Relaxed structures from a DFT study of the reaction Mg* + NbF5(g) → [1 Nb in Mg's place, with 3 F adsorbed]* + MgF2(g) at a top Mg atom (originally bonded to 5 O) on bare MgO(100)

They can include metastable forms and reference structures, such as a clean host or a free molecule. Learned potentials proposed many of the starting structures, and made any amorphous part.

A slab (F3Mg47NbO48), relaxed in r2SCAN+rVV10 with the first 32 atoms held:
99
Lattice="11.8655 0 0 0 11.8655 0 0 0 25" pbc="T T F"
O 1.464 1.476 6
O 4.431 1.476 6
O 7.397 1.476 6
O 10.364 1.476 6
Mg 2.948 2.96 6.04
Mg 5.915 2.96 6.04
Mg 8.881 2.96 6.04
Mg 11.847 2.96 6.04
O 1.464 4.442 6
O 4.431 4.442 6
O 7.397 4.442 6
O 10.364 4.442 6
Mg 2.948 5.926 6.04
Mg 5.915 5.926 6.04
Mg 8.881 5.926 6.04
Mg 11.847 5.926 6.04
O 1.464 7.408 6
O 4.431 7.408 6
O 7.397 7.408 6
O 10.364 7.408 6
Mg 2.948 8.892 6.04
Mg 5.915 8.892 6.04
Mg 8.881 8.892 6.04
Mg 11.847 8.892 6.04
O 1.464 10.375 6
O 4.431 10.375 6
O 7.397 10.375 6
O 10.364 10.375 6
Mg 2.948 11.859 6.04
Mg 5.915 11.859 6.04
Mg 8.881 11.859 6.04
Mg 11.847 11.859 6.04
O 5.914 0.01 8.044
O 2.944 0.012 8.128
O 8.885 0.012 8.129
O 11.847 0.002 8.114
Mg 4.453 1.432 8.098
Mg 7.375 1.432 8.099
Mg 1.464 1.476 8.104
Mg 10.365 1.476 8.104
O 2.935 2.972 8.103
O 8.894 2.972 8.103
O 11.847 2.969 8.123
Mg 4.436 4.426 8.121
Mg 7.393 4.426 8.121
Mg 1.459 4.457 8.097
Mg 10.37 4.458 8.097
O 2.95 5.914 8.128
O 5.914 5.897 8.123
O 8.879 5.914 8.128
O 11.847 5.931 8.117
Mg 1.468 7.422 8.116
Mg 4.438 7.418 8.132
Mg 7.39 7.418 8.132
Mg 10.36 7.422 8.116
O 2.948 8.889 8.129
O 8.881 8.889 8.129
O 11.847 8.893 8.113
Mg 1.472 10.371 8.114
Mg 10.357 10.371 8.114
O 5.914 2.927 8.241
O 5.914 8.875 8.17
Mg 4.486 10.401 8.186
Mg 7.343 10.401 8.186
O 1.467 1.488 10.234
O 10.362 1.488 10.234
O 4.367 1.667 10.172
O 7.461 1.669 10.172
Mg 2.854 3.009 10.152
Mg 8.974 3.01 10.152
Mg 11.847 2.963 10.196
O 4.496 4.344 10.215
O 7.335 4.346 10.215
O 1.463 4.465 10.235
O 10.366 4.465 10.235
Mg 5.915 5.885 10.208
Mg 2.921 5.958 10.198
Mg 8.906 5.957 10.198
Mg 11.847 5.951 10.197
O 4.414 7.333 10.238
O 7.414 7.334 10.238
O 1.458 7.416 10.236
O 10.37 7.416 10.236
Mg 2.943 8.898 10.218
Mg 8.885 8.897 10.219
Mg 11.847 8.905 10.198
O 1.443 10.382 10.227
O 10.386 10.382 10.227
Mg 2.913 11.833 10.183
Mg 8.917 11.833 10.183
Mg 11.848 11.854 10.193
O 4.339 10.397 10.25
O 7.491 10.399 10.25
Mg 5.913 8.726 10.406
Nb 5.914 2.72 10.595
Mg 5.915 11.151 11.238
F 5.914 1.015 12.011
F 5.915 9.485 12.203
F 5.917 3.482 12.318

A slab (F3Mg47NbO48), relaxed in r2SCAN+rVV10 with the first 32 atoms held:
99
Lattice="11.8655 0 0 0 11.8655 0 0 0 25" pbc="T T F"
O 1.464 1.476 6
O 4.431 1.476 6
O 7.397 1.476 6
O 10.364 1.476 6
Mg 2.948 2.96 6.04
Mg 5.915 2.96 6.04
Mg 8.881 2.96 6.04
Mg 11.847 2.96 6.04
O 1.464 4.442 6
O 4.431 4.442 6
O 7.397 4.442 6
O 10.364 4.442 6
Mg 2.948 5.926 6.04
Mg 5.915 5.926 6.04
Mg 8.881 5.926 6.04
Mg 11.847 5.926 6.04
O 1.464 7.408 6
O 4.431 7.408 6
O 7.397 7.408 6
O 10.364 7.408 6
Mg 2.948 8.892 6.04
Mg 5.915 8.892 6.04
Mg 8.881 8.892 6.04
Mg 11.847 8.892 6.04
O 1.464 10.375 6
O 4.431 10.375 6
O 7.397 10.375 6
O 10.364 10.375 6
Mg 2.948 11.859 6.04
Mg 5.915 11.859 6.04
Mg 8.881 11.859 6.04
Mg 11.847 11.859 6.04
O 8.869 0.007 8.142
Mg 1.477 1.486 8.13
Mg 4.45 1.495 8.073
Mg 7.356 1.501 8.113
Mg 10.356 1.479 8.118
O 2.94 2.967 8.133
O 5.911 2.956 8.076
O 8.886 2.966 8.117
O 11.843 2.961 8.133
Mg 1.481 4.432 8.13
Mg 4.456 4.401 8.113
Mg 7.365 4.41 8.125
Mg 10.363 4.447 8.112
O 2.962 5.914 8.142
O 5.921 5.931 8.117
O 8.875 5.92 8.134
O 11.851 5.925 8.124
Mg 1.466 7.409 8.118
Mg 4.434 7.401 8.118
Mg 7.402 7.408 8.112
Mg 10.366 7.41 8.121
O 2.951 8.886 8.123
O 5.916 8.888 8.133
O 8.88 8.896 8.124
O 11.847 8.891 8.118
Mg 1.465 10.375 8.116
Mg 4.441 10.387 8.129
Mg 7.387 10.391 8.13
Mg 10.364 10.376 8.118
O 2.947 11.857 8.124
O 5.922 11.85 8.133
O 11.842 11.862 8.123
O 4.474 1.519 10.048
O 1.455 1.461 10.247
O 10.328 1.478 10.245
O 7.321 1.648 10.186
Mg 8.896 2.995 10.184
Mg 11.834 2.959 10.209
O 4.604 4.365 10.186
O 7.328 4.373 10.226
O 10.354 4.453 10.24
Mg 5.95 5.941 10.183
Mg 8.897 5.942 10.205
Mg 11.848 5.932 10.207
Mg 2.924 5.953 10.207
O 1.464 7.414 10.238
O 4.433 7.373 10.246
O 7.408 7.398 10.24
O 10.367 7.412 10.239
Mg 2.944 8.891 10.205
Mg 5.914 8.879 10.209
Mg 8.887 8.892 10.206
Mg 11.849 8.894 10.203
O 1.46 10.371 10.231
O 4.416 10.365 10.247
O 10.369 10.374 10.237
Mg 2.926 11.837 10.196
Mg 8.907 11.834 10.207
Mg 11.846 11.855 10.205
O 1.479 4.457 10.256
O 7.412 10.389 10.255
Mg 2.88 2.946 10.371
Mg 5.901 11.79 10.371
Nb 5.773 2.817 10.853
F 5.838 1.017 12.021
F 3.973 2.882 12.021
F 6.416 3.458 12.499

A slab (F3Mg47NbO48), relaxed in r2SCAN+rVV10 with the first 32 atoms held:
99
Lattice="11.8655 0 0 0 11.8655 0 0 0 25" pbc="T T F"
O 1.464 1.476 6
O 4.431 1.476 6
O 7.397 1.476 6
O 10.364 1.476 6
Mg 2.948 2.96 6.04
Mg 5.915 2.96 6.04
Mg 8.881 2.96 6.04
Mg 11.847 2.96 6.04
O 1.464 4.442 6
O 4.431 4.442 6
O 7.397 4.442 6
O 10.364 4.442 6
Mg 2.948 5.926 6.04
Mg 5.915 5.926 6.04
Mg 8.881 5.926 6.04
Mg 11.847 5.926 6.04
O 1.464 7.408 6
O 4.431 7.408 6
O 7.397 7.408 6
O 10.364 7.408 6
Mg 2.948 8.892 6.04
Mg 5.915 8.892 6.04
Mg 8.881 8.892 6.04
Mg 11.847 8.892 6.04
O 1.464 10.375 6
O 4.431 10.375 6
O 7.397 10.375 6
O 10.364 10.375 6
Mg 2.948 11.859 6.04
Mg 5.915 11.859 6.04
Mg 8.881 11.859 6.04
Mg 11.847 11.859 6.04
O 2.954 0.005 8.142
Mg 1.484 1.51 8.138
Mg 4.422 1.505 8.109
Mg 7.391 1.474 8.076
Mg 10.374 1.473 8.096
O 5.939 2.927 8.141
O 11.829 2.946 8.1
O 2.947 2.975 8.115
O 8.896 2.964 8.09
Mg 4.427 4.42 8.111
Mg 7.385 4.42 8.106
Mg 1.476 4.453 8.108
Mg 10.372 4.454 8.091
O 2.961 5.915 8.147
O 5.923 5.918 8.126
O 8.866 5.921 8.123
O 11.826 5.949 8.095
Mg 1.478 7.391 8.142
Mg 4.407 7.379 8.149
Mg 7.392 7.405 8.114
Mg 10.365 7.418 8.109
O 2.95 8.893 8.137
O 5.909 8.886 8.144
O 8.873 8.895 8.124
O 11.848 8.896 8.123
Mg 1.464 10.375 8.122
Mg 4.435 10.383 8.14
Mg 7.385 10.38 8.135
Mg 10.371 10.372 8.117
O 8.877 11.859 8.126
O 11.852 11.863 8.126
O 5.911 11.861 8.165
O 7.428 1.611 10.111
Mg 8.969 2.983 10.135
O 4.704 4.268 10.123
O 1.329 4.462 10.094
Mg 11.852 0.001 10.207
O 10.352 1.475 10.226
O 4.425 1.629 10.164
Mg 11.833 2.976 10.172
O 7.38 4.336 10.21
O 10.328 4.459 10.215
Mg 5.921 5.937 10.204
Mg 8.901 5.945 10.189
Mg 11.819 5.933 10.174
O 7.399 7.379 10.244
O 10.352 7.417 10.228
Mg 2.934 8.884 10.22
Mg 5.904 8.859 10.22
Mg 8.886 8.887 10.206
Mg 11.844 8.896 10.209
O 1.457 10.385 10.239
O 10.368 10.377 10.236
Mg 8.924 11.832 10.189
Mg 2.902 11.857 10.207
O 1.472 1.497 10.277
O 1.44 7.424 10.271
O 4.424 7.367 10.277
O 4.412 10.383 10.268
O 7.415 10.379 10.261
Mg 5.914 11.753 10.392
Mg 2.826 3.134 10.453
Mg 2.843 5.917 10.495
Nb 5.928 2.826 10.646
F 3.023 4.571 11.928
F 5.945 1.079 11.963
F 6.038 3.547 12.373

A slab (F3Mg47NbO48), relaxed in r2SCAN+rVV10 with the first 32 atoms held:
99
Lattice="11.8655 0 0 0 11.8655 0 0 0 25" pbc="T T F"
O 1.464 1.476 6
O 4.431 1.476 6
O 7.397 1.476 6
O 10.364 1.476 6
Mg 2.948 2.96 6.04
Mg 5.915 2.96 6.04
Mg 8.881 2.96 6.04
Mg 11.847 2.96 6.04
O 1.464 4.442 6
O 4.431 4.442 6
O 7.397 4.442 6
O 10.364 4.442 6
Mg 2.948 5.926 6.04
Mg 5.915 5.926 6.04
Mg 8.881 5.926 6.04
Mg 11.847 5.926 6.04
O 1.464 7.408 6
O 4.431 7.408 6
O 7.397 7.408 6
O 10.364 7.408 6
Mg 2.948 8.892 6.04
Mg 5.915 8.892 6.04
Mg 8.881 8.892 6.04
Mg 11.847 8.892 6.04
O 1.464 10.375 6
O 4.431 10.375 6
O 7.397 10.375 6
O 10.364 10.375 6
Mg 2.948 11.859 6.04
Mg 5.915 11.859 6.04
Mg 8.881 11.859 6.04
Mg 11.847 11.859 6.04
O 5.914 0.003 8.142
Mg 1.487 1.503 8.136
Mg 4.43 1.527 8.143
Mg 7.387 1.489 8.103
Mg 10.378 1.463 8.091
O 5.94 2.949 8.143
O 8.897 2.94 8.09
O 11.829 2.939 8.101
O 2.947 2.96 8.117
Mg 1.477 4.449 8.109
Mg 4.419 4.442 8.073
Mg 7.386 4.435 8.077
Mg 10.37 4.445 8.095
O 2.954 5.919 8.133
O 5.922 5.925 8.144
O 8.868 5.92 8.12
O 11.823 5.944 8.094
Mg 1.479 7.386 8.143
Mg 7.379 7.397 8.13
Mg 10.365 7.414 8.107
O 2.95 8.895 8.14
O 5.909 8.895 8.146
O 8.873 8.893 8.126
O 11.848 8.894 8.124
Mg 1.465 10.372 8.125
Mg 4.427 10.379 8.128
Mg 7.394 10.374 8.121
Mg 10.371 10.368 8.12
O 8.874 11.86 8.132
O 11.855 11.857 8.127
O 2.962 0.009 8.15
Mg 4.413 7.374 8.165
O 4.586 4.287 10.03
Mg 8.975 2.928 10.132
O 7.448 4.279 10.108
O 1.325 4.453 10.092
O 10.358 1.457 10.226
O 7.353 1.566 10.215
Mg 11.833 2.97 10.171
O 10.322 4.442 10.216
Mg 8.908 5.944 10.183
Mg 11.819 5.925 10.172
O 10.353 7.41 10.225
Mg 2.933 8.879 10.224
Mg 5.903 8.904 10.222
Mg 8.884 8.885 10.207
Mg 11.845 8.885 10.211
O 1.462 10.378 10.245
O 10.366 10.369 10.241
Mg 5.921 11.842 10.216
Mg 8.915 11.826 10.196
Mg 2.917 11.854 10.216
Mg 11.856 11.856 10.208
O 1.481 1.487 10.278
O 4.545 1.599 10.268
O 1.44 7.411 10.272
O 4.409 7.401 10.296
O 7.405 7.393 10.257
O 4.428 10.414 10.259
O 7.403 10.399 10.253
Mg 5.889 6.01 10.38
Mg 2.819 3.103 10.46
Mg 2.841 5.882 10.503
Nb 5.94 3.098 10.661
F 3.008 4.494 11.932
F 5.994 4.779 11.951
F 5.98 2.336 12.388
